Relaxed structures from a DFT study of the intrinsic stacking fault on (111) in a random fcc Ag0.917Al0.083 alloy

They can include metastable forms and reference structures, such as a clean host or a free molecule. Learned potentials proposed many of the starting structures, and made any amorphous part.

The alloy (Ag66Al6), relaxed in r2SCAN:
72
Lattice="8.6738 -5.0078 0 0 10.0156 0 1.4456 0.8346 14.1802" pbc="T T T"
Ag 4.335 0.832 1.149
Ag 7.21 0.816 1.149
Ag 5.778 -1.671 1.173
Ag 8.739 -1.674 1.187
Ag 1.458 0.855 1.181
Al 2.886 3.331 1.169
Ag 5.742 3.335 1.19
Ag 8.656 3.345 1.171
Ag 1.46 5.811 1.187
Ag 4.331 5.83 1.209
Ag 7.223 5.86 1.203
Ag 2.864 8.342 1.179
Ag 4.352 -0.855 3.541
Ag 7.216 -0.85 3.53
Ag 2.9 1.678 3.501
Ag 8.657 1.681 3.506
Ag 1.478 4.174 3.549
Ag 4.322 4.19 3.541
Ag 7.211 4.207 3.54
Al 5.809 6.704 3.504
Ag 1.442 9.19 3.547
Ag 8.655 -3.337 3.576
Ag 5.78 1.669 3.561
Ag 2.918 6.679 3.565
Ag 5.774 5.048 5.844
Ag 7.212 -2.491 5.881
Ag 2.9 0.019 5.897
Ag 5.762 0.039 5.936
Ag 8.673 0.016 5.868
Ag 7.23 2.529 5.897
Ag 1.478 2.565 5.943
Ag 4.299 2.581 5.939
Al 2.864 5.027 5.883
Ag 8.708 5.019 5.941
Ag 1.461 7.487 5.895
Ag 4.341 7.492 5.882
Ag 1.472 5.786 8.229
Ag 4.305 5.783 8.21
Ag 5.765 -1.666 8.268
Ag 8.652 -1.663 8.261
Ag 7.231 0.84 8.266
Ag 1.487 0.901 8.312
Ag 4.308 0.907 8.322
Al 2.899 3.34 8.275
Ag 5.797 3.344 8.262
Ag 8.697 3.333 8.272
Ag 7.223 5.847 8.255
Ag 2.894 8.347 8.252
Ag 8.678 -3.344 10.643
Ag 4.313 -0.823 10.616
Ag 8.678 1.647 10.638
Ag 1.486 4.106 10.584
Ag 4.311 4.112 10.589
Ag 7.226 4.176 10.626
Ag 2.896 6.661 10.629
Ag 5.761 6.659 10.62
Ag 1.459 9.202 10.628
Ag 7.228 -0.828 10.658
Al 2.894 1.647 10.678
Ag 5.799 1.656 10.684
Ag 5.786 -1.662 12.996
Ag 8.664 -1.643 13.006
Ag 1.457 0.835 12.986
Ag 4.348 0.813 12.971
Al 7.232 0.82 13.012
Ag 2.914 3.316 12.98
Ag 5.79 3.324 13.021
Ag 8.651 3.303 12.992
Ag 1.414 5.818 12.976
Ag 4.34 5.805 13.018
Ag 7.236 5.846 13.002
Ag 2.883 8.309 13.004

The alloy (Ag66Al6), relaxed in r2SCAN:
72
Lattice="8.6739 -5.0079 0 0 10.0157 0 -1.4456 0.8346 14.1814" pbc="T T T"
Ag 5.809 -3.341 1.217
Ag 4.325 -0.832 1.182
Ag 7.215 -0.829 1.214
Ag -0.029 1.67 1.228
Ag 2.884 1.685 1.182
Ag 5.763 1.703 1.16
Ag 1.441 4.193 1.2
Ag 4.357 4.165 1.188
Al 7.233 4.161 1.178
Ag -0.03 6.711 1.185
Ag 2.896 6.674 1.206
Ag 1.409 9.18 1.206
Ag 2.891 -0.021 3.546
Ag 7.212 2.526 3.516
Ag 5.824 5.026 3.51
Ag -0.017 10.024 3.536
Ag 4.382 -2.508 3.566
Al 7.243 -2.475 3.581
Ag 5.789 -0.002 3.555
Ag 1.423 2.504 3.583
Ag 4.308 2.502 3.581
Ag -0.023 4.995 3.565
Ag 2.896 4.984 3.588
Ag 1.46 7.478 3.579
Ag 7.251 -4.147 5.884
Ag 5.824 -1.67 5.894
Ag 1.477 0.827 5.918
Ag 4.328 0.851 5.926
Ag 7.22 0.864 5.918
Ag 0.063 3.337 5.945
Al 2.929 3.318 5.896
Ag 5.762 3.347 5.916
Ag 4.347 5.812 5.916
Ag 0.006 8.337 5.905
Ag 2.904 8.318 5.926
Ag 1.482 5.775 5.968
Ag 4.345 -0.855 8.256
Ag 1.45 -0.832 8.277
Ag 7.253 -0.835 8.278
Ag 0.015 1.699 8.314
Ag 2.876 1.729 8.268
Ag 5.771 1.68 8.314
Al 1.415 4.188 8.301
Ag 4.276 4.154 8.27
Ag 7.238 4.187 8.253
Ag 2.877 6.645 8.324
Ag 0.011 6.665 8.28
Ag 5.786 6.67 8.272
Ag 2.909 0.021 10.609
Ag 5.773 0.01 10.635
Al 4.373 2.487 10.646
Ag 7.207 2.504 10.643
Ag 0.012 4.998 10.614
Ag 5.771 4.978 10.62
Ag 7.216 -2.517 10.669
Ag -0.004 0.005 10.652
Ag 1.509 2.515 10.661
Ag 2.92 4.937 10.679
Ag 1.445 7.522 10.658
Ag 4.335 7.498 10.651
Ag 2.891 -1.659 13.007
Ag 5.776 -1.639 13.009
Ag 7.228 0.834 13.013
Ag 1.431 0.851 13.014
Ag 4.3 0.895 12.966
Ag 0.014 3.338 13.005
Al 2.839 3.344 13.035
Ag 5.713 3.353 12.988
Ag 1.462 5.814 13.002
Ag 7.198 5.834 13.048
Ag -0.003 8.336 13.007
Ag 4.332 5.837 13.054

The alloy (Ag66Al6), relaxed in r2SCAN:
72
Lattice="8.6739 -5.0079 0 0 10.0157 0 0 -1.6693 14.1782" pbc="T T T"
Ag 7.254 -4.232 1.234
Ag 2.881 -1.671 1.18
Ag 5.786 -1.658 1.177
Ag 4.328 0.845 1.162
Ag 7.245 0.85 1.188
Ag 0.004 3.333 1.18
Ag 2.896 3.318 1.19
Ag 5.772 3.319 1.152
Al 8.661 3.309 1.153
Ag 4.338 5.848 1.196
Ag 1.436 5.853 1.191
Ag 1.401 0.763 1.258
Ag 7.273 2.576 3.488
Ag 1.42 7.57 3.511
Ag 4.336 -2.509 3.55
Ag 7.238 -2.514 3.555
Al 0.013 0.03 3.592
Ag 2.902 0.019 3.593
Ag 5.778 0.021 3.556
Ag 8.67 0.006 3.566
Ag 1.429 2.489 3.557
Ag 4.346 2.493 3.584
Ag 2.888 4.997 3.568
Ag 5.793 5.009 3.566
Ag 7.262 -4.17 5.89
Ag 2.918 -1.668 5.918
Ag 5.774 -1.632 5.919
Ag 8.667 -1.641 5.931
Ag 1.503 0.838 5.94
Al 4.372 0.837 5.903
Ag 7.204 0.858 5.907
Ag 5.788 3.318 5.922
Ag 1.458 5.846 5.907
Ag 4.346 5.825 5.93
Ag 0.019 8.378 5.886
Ag 2.923 3.282 5.962
Ag 0.008 6.692 8.243
Ag 5.793 -3.35 8.251
Ag 1.458 -0.801 8.312
Ag 4.317 -0.767 8.263
Ag 7.214 -0.816 8.313
Ag 0.021 1.669 8.281
Al 2.858 1.685 8.29
Ag 5.72 1.656 8.266
Ag 4.318 4.149 8.322
Ag 1.457 4.162 8.287
Ag 7.232 4.171 8.279
Ag 2.895 6.682 8.282
Ag 4.355 -2.48 10.602
Ag 7.217 -2.492 10.637
Al 5.816 -0.015 10.634
Ag 8.653 0 10.643
Ag 1.46 2.485 10.611
Ag 7.216 2.471 10.612
Ag 5.779 5.003 10.642
Ag 1.442 7.514 10.645
Ag 8.665 -5.022 10.681
Ag 2.953 0.013 10.657
Ag 4.357 2.436 10.66
Ag 2.881 5.019 10.673
Ag 7.216 -4.177 13.017
Ag 2.886 -1.648 13.001
Ag 5.751 -1.613 12.962
Ag 1.47 0.811 13.017
Al 4.301 0.833 13.021
Ag 7.171 0.831 12.984
Ag 0.007 3.311 12.993
Ag 2.9 3.302 13.005
Ag 5.756 3.337 13.006
Ag 8.655 3.307 13.038
Ag 1.412 5.839 13.034
Ag 4.328 5.86 12.994

The alloy (Ag66Al6), relaxed in r2SCAN:
72
Lattice="8.6739 -5.0079 0 0 10.0157 0 1.4456 0.8346 14.1805" pbc="T T T"
Ag 8.683 -1.692 1.217
Ag 5.769 -1.636 1.157
Ag 1.401 0.81 1.221
Ag 4.34 0.866 1.162
Ag 7.249 0.852 1.18
Ag 2.931 3.348 1.17
Ag 5.811 3.339 1.16
Al 8.653 3.314 1.168
Ag 1.449 5.85 1.181
Ag 7.244 5.836 1.215
Ag 4.34 5.864 1.204
Ag 2.845 8.352 1.183
Ag 4.335 -0.827 3.528
Ag 7.245 -0.849 3.546
Ag 2.86 1.669 3.538
Ag 8.692 1.673 3.509
Ag 7.253 4.172 3.528
Ag 5.823 6.693 3.542
Ag 1.423 9.186 3.54
Al 8.687 -3.32 3.571
Ag 5.781 1.679 3.575
Ag 1.461 4.149 3.551
Ag 4.377 4.162 3.582
Ag 2.921 6.663 3.575
Ag 5.774 -1.678 5.924
Ag 8.689 -1.684 5.889
Ag 1.442 0.839 5.887
Ag 4.35 0.84 5.913
Ag 7.222 0.853 5.915
Al 5.808 3.317 5.893
Ag 8.643 3.319 5.92
Ag 1.438 5.841 5.911
Ag 7.244 5.82 5.867
Ag 2.897 8.336 5.908
Ag 2.968 3.339 5.965
Ag 4.38 5.786 5.958
Ag 7.159 4.163 8.248
Ag 8.671 -3.344 8.273
Ag 4.336 -0.829 8.286
Ag 7.229 -0.847 8.256
Ag 2.897 1.693 8.312
Ag 5.761 1.734 8.259
Ag 8.656 1.679 8.315
Ag 1.459 4.17 8.281
Al 4.308 4.188 8.287
Ag 2.897 6.661 8.282
Ag 5.766 6.652 8.308
Ag 1.455 9.188 8.256
Ag 7.22 -2.508 10.645
Ag 5.798 0.029 10.606
Ag 8.66 0.01 10.642
Al 7.256 2.494 10.628
Ag 2.904 4.994 10.607
Ag 8.657 4.978 10.608
Ag 1.42 7.509 10.646
Ag 2.885 0.005 10.655
Ag 1.431 2.49 10.673
Ag 4.399 2.519 10.659
Ag 5.798 4.945 10.652
Ag 4.329 7.522 10.668
Ag 8.665 -1.662 13.016
Ag 5.767 -1.644 13
Ag 1.419 0.812 13.038
Ag 4.336 0.866 13.011
Ag 7.198 0.901 12.959
Ag 2.918 3.331 13.015
Ag 8.612 3.342 12.975
Al 5.765 3.37 13.021
Ag 1.453 5.816 13.006
Ag 4.346 5.825 12.998
Ag 7.196 5.849 13.004
Ag 2.849 8.349 13.03

The alloy (Ag66Al6), relaxed in r2SCAN:
72
Lattice="8.6739 -5.0079 0 0 10.0157 0 -1.4456 0.8346 14.1745" pbc="T T T"
Al -0.018 8.322 1.15
Ag 7.24 -4.175 1.2
Ag 5.765 -1.638 1.158
Ag 1.401 0.822 1.237
Ag 4.326 0.863 1.17
Ag 7.239 0.856 1.191
Ag 0.001 3.321 1.208
Ag 2.915 3.34 1.167
Ag 5.799 3.339 1.17
Ag 1.431 5.855 1.183
Ag 4.334 5.861 1.211
Ag 2.84 8.351 1.183
Ag 5.824 -3.344 3.54
Ag 4.33 -0.85 3.524
Ag 7.238 -0.846 3.546
Ag 1.425 4.158 3.544
Ag 7.266 4.19 3.499
Ag -0.005 6.694 3.523
Ag 1.43 9.188 3.528
Al 0.011 1.699 3.581
Ag 2.868 1.676 3.577
Ag 5.749 1.672 3.575
Ag 4.337 4.147 3.577
Ag 2.901 6.652 3.568
Ag 7.241 -2.516 5.886
Ag 0.012 0.026 5.867
Ag 2.924 0.023 5.918
Ag 5.775 0.017 5.907
Ag 1.474 2.519 5.925
Al 4.361 2.497 5.902
Ag 7.212 2.508 5.902
Ag 0.014 5.019 5.938
Ag 2.898 4.964 5.946
Ag 5.767 4.967 5.912
Ag 1.449 7.528 5.906
Ag 4.345 7.498 5.902
Ag 4.342 -0.876 8.27
Ag 1.455 -0.829 8.27
Ag 7.246 -0.838 8.278
Ag 0.039 1.711 8.289
Ag 2.913 1.709 8.267
Ag 5.766 1.684 8.258
Ag 4.325 4.144 8.281
Al 1.419 4.185 8.271
Ag 7.272 4.194 8.258
Ag 2.873 6.627 8.292
Ag 0.008 6.667 8.286
Ag 5.795 6.667 8.27
Ag 2.908 0.015 10.613
Ag 5.77 0.018 10.635
Ag 1.516 2.517 10.644
Al 4.379 2.482 10.604
Ag 7.2 2.502 10.635
Ag 2.914 4.939 10.645
Ag 0.017 4.992 10.603
Ag 5.782 4.983 10.623
Ag 4.332 7.497 10.645
Ag 7.228 -2.517 10.661
Ag 0.006 0.008 10.652
Ag 1.442 7.52 10.66
Ag 5.775 -1.661 12.998
Ag 2.875 -1.649 13.001
Ag 7.233 0.808 12.994
Ag 1.44 0.867 13.008
Ag 4.299 0.904 12.959
Ag 0.022 3.329 12.999
Ag 5.718 3.339 12.976
Al 2.861 3.352 13.021
Ag 1.456 5.823 12.995
Ag 4.302 5.845 13.005
Ag 7.209 5.818 13.037
Ag -0.041 8.347 13.017

The alloy (Ag66Al6), relaxed in r2SCAN:
72
Lattice="8.6739 -5.0079 0 0 10.0157 0 0 -1.6693 14.1746" pbc="T T T"
Ag 5.765 -1.639 1.143
Al 8.659 3.301 1.143
Ag 7.24 -4.175 1.196
Ag 2.842 -1.668 1.189
Ag 1.4 0.817 1.238
Ag 4.329 0.863 1.16
Ag 7.242 0.856 1.185
Ag 0.003 3.317 1.212
Ag 2.92 3.336 1.16
Ag 5.802 3.339 1.163
Ag 1.44 5.852 1.194
Ag 4.336 5.861 1.213
Ag 5.832 -3.34 3.539
Ag 4.338 -0.853 3.515
Ag 1.434 -0.833 3.532
Ag 7.233 -0.844 3.534
Ag 8.671 1.691 3.516
Ag 1.432 4.152 3.543
Ag 7.274 4.191 3.49
Al 0.015 1.707 3.585
Ag 2.872 1.669 3.565
Ag 5.754 1.672 3.568
Ag 4.345 4.145 3.568
Ag 2.909 6.647 3.585
Ag 4.36 -2.516 5.908
Ag 7.26 -2.499 5.887
Ag 0.018 0.023 5.869
Ag 2.925 -0.005 5.904
Ag 5.774 0.02 5.902
Ag 8.668 0.024 5.895
Ag 1.511 2.498 5.932
Al 4.363 2.483 5.896
Ag 7.21 2.511 5.899
Ag 5.792 4.984 5.888
Ag 1.452 7.504 5.903
Ag 2.928 4.932 5.953
Ag 5.715 3.343 8.227
Ag 7.23 -4.174 8.264
Ag 2.883 -1.669 8.265
Ag 5.786 -1.644 8.283
Ag 1.456 0.836 8.288
Ag 7.217 0.829 8.297
Ag 4.321 0.877 8.264
Ag 0.04 3.333 8.251
Al 2.881 3.336 8.303
Ag 8.664 3.339 8.253
Ag 1.454 5.816 8.27
Ag 4.327 5.836 8.275
Ag 4.347 -2.497 10.627
Ag 7.219 -2.478 10.633
Ag 0.01 -0.001 10.649
Al 5.793 0.003 10.6
Ag 1.456 2.51 10.606
Ag 4.353 2.462 10.639
Ag 7.218 2.502 10.614
Ag 2.887 4.983 10.62
Ag 5.791 5.008 10.637
Ag 1.443 7.513 10.639
Ag 2.959 -0.004 10.675
Ag 8.634 0.006 10.651
Ag 5.746 -1.594 12.95
Ag 7.222 -4.165 12.999
Ag 2.882 -1.645 13.015
Ag 1.464 0.827 13.003
Ag 7.163 0.84 12.971
Al 4.311 0.856 13.007
Ag 0.006 3.315 13.007
Ag 2.899 3.318 13.001
Ag 5.749 3.344 12.999
Ag 8.656 3.316 13.034
Ag 1.414 5.837 13.016
Ag 4.314 5.855 12.995

The alloy (Ag66Al6), relaxed in r2SCAN:
72
Lattice="8.6739 -5.0079 0 0 10.0157 0 1.4456 0.8346 14.1832" pbc="T T T"
Ag 4.329 0.868 1.142
Ag 8.676 -1.689 1.214
Ag 5.775 -1.641 1.15
Ag 1.416 0.821 1.218
Ag 7.246 0.85 1.191
Ag 2.92 3.345 1.154
Ag 5.804 3.341 1.17
Al 8.671 3.318 1.158
Ag 7.247 5.837 1.189
Ag 1.441 5.863 1.183
Ag 4.342 5.865 1.206
Ag 2.853 8.366 1.168
Ag 4.34 -0.852 3.509
Ag 7.236 -0.845 3.544
Ag 8.674 1.692 3.521
Ag 1.432 4.158 3.535
Ag 7.275 4.194 3.497
Ag 5.837 6.675 3.543
Ag 1.435 9.186 3.521
Al 8.695 -3.315 3.566
Ag 2.873 1.673 3.558
Ag 5.754 1.666 3.56
Ag 4.345 4.148 3.562
Ag 2.907 6.655 3.567
Ag 7.266 -2.511 5.885
Ag 2.926 -0.008 5.891
Ag 5.777 0.014 5.904
Ag 8.666 0.022 5.902
Ag 1.506 2.502 5.919
Al 4.364 2.479 5.892
Ag 7.203 2.511 5.901
Ag 2.92 4.942 5.938
Ag 5.783 4.972 5.901
Ag 8.691 5.026 5.866
Ag 1.45 7.506 5.901
Ag 4.352 7.486 5.9
Ag 5.785 -1.684 8.241
Ag 4.315 0.888 8.243
Ag 8.695 -1.674 8.26
Ag 1.441 0.85 8.265
Ag 7.208 0.842 8.3
Ag 5.711 3.315 8.266
Ag 8.668 3.348 8.252
Al 2.853 3.356 8.278
Ag 1.454 5.829 8.26
Ag 4.312 5.812 8.293
Ag 7.22 5.82 8.269
Ag 2.894 8.35 8.262
Ag 4.349 -0.795 10.612
Ag 7.221 -0.819 10.628
Al 5.793 1.644 10.614
Ag 2.89 1.674 10.594
Ag 8.668 1.663 10.619
Ag 1.463 4.16 10.605
Ag 5.775 6.683 10.619
Ag 1.431 9.18 10.627
Ag 8.649 -3.358 10.65
Ag 4.355 4.11 10.661
Ag 7.179 4.103 10.666
Ag 2.895 6.693 10.651
Ag 4.368 0.91 12.939
Ag 5.771 -1.663 13.002
Ag 8.67 -1.663 12.995
Ag 1.452 0.83 13.028
Ag 7.196 0.898 12.957
Ag 2.896 3.344 13.018
Al 5.772 3.37 13.019
Ag 8.67 3.353 13.028
Ag 1.44 5.828 12.997
Ag 4.343 5.826 12.997
Ag 7.197 5.827 13
Ag 2.882 8.365 13.015
